Relaxed structures: Im-3m W(110) on P6/mmm TiB2(10-12)

8 cells of W(110) on 3 of TiB2(10-12), with [001] along [10-1-1]; the film is strained by +1.6% and −2.6% in the plane and +0.5% along its normal. The learned potential PET-MAD placed the film on the substrate, for up to three pairs of terminations. DFT then relaxed up to 6 Å on each side of the interface, with the rest of the substrate held and the rest of the film rigid, and the same atoms of each slab alone.

The interface (B48Ti24W48), relaxed in r2SCAN+rVV10:
120
Lattice="0 6.1514 0 -9.0793 0 0 0 0 38.4" pbc="T T F"
Ti -6.054 0.588 7.668
Ti -3.028 0.588 7.668
Ti -0.002 0.588 7.668
B -6.053 4.386 8.104
B -3.026 4.386 8.104
B 0 4.386 8.104
B -7.566 5.12 8.353
B -4.539 5.12 8.353
B -1.513 5.12 8.353
Ti -7.567 2.854 8.961
Ti -4.541 2.854 8.961
Ti -1.514 2.854 8.961
B -7.566 0.482 9.387
B -4.54 0.482 9.387
B -1.514 0.482 9.387
B -6.054 1.237 9.844
B -3.027 1.237 9.844
B -0.001 1.237 9.844
Ti -6.053 5.062 10.348
Ti -3.026 5.062 10.348
Ti 0 5.062 10.348
B -6.053 2.721 10.791
B -3.027 2.721 10.791
B 0 2.721 10.791
B -7.566 3.473 11.227
B -4.54 3.473 11.227
B -1.514 3.473 11.227
Ti -7.566 1.133 11.687
Ti -4.54 1.133 11.687
Ti -1.513 1.133 11.687
B -7.566 4.958 12.153
B -4.54 4.958 12.153
B -1.513 4.958 12.153
B -6.053 5.7 12.6
B -3.026 5.7 12.6
B 0 5.7 12.6
Ti -6.048 3.36 13.064
Ti -3.026 3.366 13.071
Ti -0.004 3.36 13.064
B -6.049 1.034 13.515
B -3.026 1.037 13.531
B -0.003 1.034 13.515
B -7.566 1.78 13.964
B -4.532 1.78 13.982
B -1.52 1.78 13.982
Ti -7.566 5.595 14.416
Ti -4.534 5.608 14.465
Ti -1.518 5.608 14.465
B -7.565 3.275 14.889
B -4.535 3.277 14.895
B -1.516 3.277 14.894
B -9.078 4.027 15.337
B -6.052 4.027 15.338
B -3.026 4.045 15.359
Ti -6.046 1.665 15.766
Ti -0.005 1.665 15.767
Ti -3.025 1.702 15.859
B -9.077 5.512 16.284
B -6.053 5.512 16.284
B -3.026 5.525 16.333
B -7.565 0.047 16.646
B -4.527 0.095 16.862
B -1.524 0.095 16.862
Ti -4.6 3.972 17.113
Ti -1.451 3.972 17.112
Ti -7.566 3.852 17.183
B -7.564 1.536 17.439
B -4.477 1.629 17.774
B -1.572 1.63 17.773
B -9.026 2.154 17.974
B -6.101 2.154 17.974
B -3.025 2.692 18.043
W -5.225 0.07 19.419
W -0.813 0.07 19.41
W -3.019 4.633 19.574
W -7.56 1.637 19.662
W -5.284 3.182 19.674
W -0.754 3.186 19.676
W -7.558 4.793 19.748
W -3.019 1.473 19.779
W -3.017 0.031 21.898
W -7.558 0.076 21.87
W -5.299 1.593 21.854
W -0.738 1.593 21.854
W -3.018 3.137 21.865
W -7.558 3.161 21.87
W -5.269 4.703 21.876
W -0.767 4.704 21.876
W -5.295 0.067 24.105
W -0.74 0.067 24.105
W -7.558 1.609 24.113
W -3.018 1.605 24.108
W -5.285 3.141 24.106
W -0.751 3.141 24.106
W -7.557 4.683 24.114
W -3.018 4.679 24.121
W -7.557 0.067 26.355
W -3.018 0.067 26.355
W -5.287 1.605 26.355
W -0.748 1.605 26.355
W -7.557 3.143 26.355
W -3.018 3.143 26.355
W -5.287 4.681 26.355
W -0.748 4.681 26.355
W -5.288 0.066 28.591
W -0.748 0.066 28.591
W -7.558 1.604 28.591
W -3.018 1.604 28.591
W -5.288 3.142 28.591
W -0.748 3.142 28.591
W -7.558 4.679 28.591
W -3.018 4.679 28.591
W -7.56 0.065 30.757
W -3.021 0.065 30.757
W -5.29 1.603 30.757
W -0.751 1.603 30.757
W -7.56 3.141 30.757
W -3.021 3.141 30.757
W -5.29 4.679 30.757
W -0.751 4.679 30.757

The strained slab of Im-3m W(110) alone (W48), relaxed in r2SCAN+rVV10:
48
Lattice="0 6.1514 0 -9.0793 0 0 0 0 25.6" pbc="T T F"
W -5.28 0.076 7.264
W -0.74 0.076 7.264
W -7.55 1.614 7.265
W -3.01 1.614 7.264
W -5.28 3.151 7.264
W -0.741 3.151 7.264
W -7.55 4.689 7.265
W -3.01 4.689 7.264
W -7.55 0.076 9.431
W -3.01 0.076 9.431
W -5.28 1.614 9.431
W -0.74 1.614 9.431
W -7.55 3.152 9.431
W -3.01 3.152 9.431
W -5.28 4.69 9.431
W -0.74 4.69 9.431
W -5.28 0.077 11.68
W -0.74 0.077 11.68
W -7.549 1.614 11.68
W -3.01 1.614 11.68
W -5.28 3.152 11.68
W -0.74 3.152 11.68
W -7.549 4.69 11.68
W -3.01 4.69 11.68
W -7.549 0.077 13.927
W -3.009 0.077 13.927
W -5.279 1.615 13.927
W -0.74 1.615 13.927
W -7.549 3.152 13.927
W -3.009 3.152 13.927
W -5.279 4.69 13.927
W -0.74 4.69 13.927
W -5.279 0.076 16.162
W -0.74 0.076 16.162
W -7.549 1.613 16.162
W -3.01 1.613 16.162
W -5.279 3.151 16.162
W -0.74 3.151 16.162
W -7.549 4.689 16.162
W -3.01 4.689 16.162
W -7.552 0.075 18.329
W -3.012 0.075 18.329
W -5.282 1.613 18.329
W -0.742 1.613 18.329
W -7.552 3.15 18.329
W -3.012 3.15 18.329
W -5.282 4.688 18.329
W -0.742 4.688 18.329

The interface (B48Ti24W48), relaxed in r2SCAN+rVV10:
120
Lattice="0 6.1514 0 -9.0793 0 0 0 0 38.4" pbc="T T F"
B -9.078 4.304 7.615
B -6.052 4.304 7.615
B -3.025 4.304 7.615
B -7.565 5.074 7.902
B -4.539 5.074 7.902
B -1.512 5.074 7.902
Ti -7.566 2.868 8.319
Ti -4.54 2.868 8.319
Ti -1.513 2.868 8.319
B -7.566 0.475 8.725
B -4.539 0.475 8.725
B -1.513 0.475 8.725
B -6.053 1.223 9.157
B -3.027 1.223 9.157
B 0 1.223 9.157
Ti -6.053 5.091 9.714
Ti -3.027 5.091 9.714
Ti 0 5.091 9.714
B -6.053 2.712 10.145
B -3.027 2.712 10.145
B 0 2.712 10.145
B -7.567 3.469 10.597
B -4.54 3.469 10.597
B -1.514 3.469 10.597
Ti -7.566 1.142 11.047
Ti -4.54 1.142 11.047
Ti -1.514 1.142 11.047
B -7.566 4.961 11.516
B -4.54 4.961 11.516
B -1.513 4.961 11.516
B -6.053 5.706 11.969
B -3.027 5.706 11.969
B -0.001 5.706 11.969
Ti -6.053 3.369 12.421
Ti -3.026 3.369 12.421
Ti 0 3.369 12.421
B -6.053 1.045 12.886
B -3.024 1.047 12.889
B -0.003 1.047 12.889
B -7.571 1.788 13.336
B -4.535 1.788 13.336
B -1.513 1.79 13.349
Ti -7.567 5.606 13.784
Ti -4.538 5.606 13.784
Ti -1.513 5.615 13.792
B -7.57 3.272 14.261
B -4.535 3.272 14.262
B -1.513 3.282 14.265
B -6.053 4.018 14.688
B -3.018 4.013 14.72
B -0.008 4.013 14.72
Ti -6.053 1.686 15.167
Ti -3.019 1.718 15.204
Ti -0.006 1.718 15.203
B -6.052 5.492 15.597
B -3.02 5.5 15.59
B -0.005 5.5 15.59
B -7.577 0.099 16.041
B -4.528 0.099 16.042
B -1.513 0.131 16.034
Ti -7.548 3.905 16.528
Ti -4.557 3.905 16.529
Ti -1.513 3.938 16.677
B -7.578 1.598 17.091
B -4.526 1.599 17.092
B -1.512 1.65 17.077
B -6.053 2.334 17.291
Ti -6.053 0.05 17.713
B -9.032 2.348 17.683
B -3.071 2.348 17.684
Ti -3.008 6.148 17.707
Ti -0.016 6.149 17.706
W -6.049 2.564 19.443
W -1.51 2.299 19.458
W -8.399 3.987 19.505
W -3.7 3.987 19.506
W -8.197 0.993 19.787
W -3.901 0.993 19.788
W -1.51 5.387 19.804
W -6.049 5.464 19.968
W -1.509 0.922 21.916
W -8.318 2.476 21.899
W -3.779 2.476 21.899
W -1.509 3.949 21.919
W -6.049 0.941 21.994
W -6.049 3.967 21.955
W -8.345 5.52 21.955
W -3.753 5.52 21.955
W -8.326 0.917 24.173
W -3.771 0.917 24.173
W -6.048 2.456 24.191
W -1.509 2.453 24.166
W -8.32 3.986 24.177
W -3.777 3.986 24.178
W -6.048 5.527 24.191
W -1.509 5.532 24.18
W -6.048 0.916 26.425
W -1.509 0.916 26.425
W -8.318 2.454 26.425
W -3.779 2.454 26.425
W -6.048 3.992 26.425
W -1.509 3.992 26.425
W -8.318 5.53 26.425
W -3.779 5.53 26.425
W -8.318 0.915 28.661
W -3.779 0.915 28.661
W -6.048 2.453 28.661
W -1.509 2.453 28.661
W -8.318 3.991 28.661
W -3.779 3.991 28.661
W -6.048 5.529 28.661
W -1.509 5.529 28.661
W -6.051 0.914 30.827
W -1.512 0.914 30.827
W -8.321 2.452 30.827
W -3.781 2.452 30.827
W -6.051 3.99 30.827
W -1.512 3.99 30.827
W -8.321 5.528 30.827
W -3.781 5.528 30.827
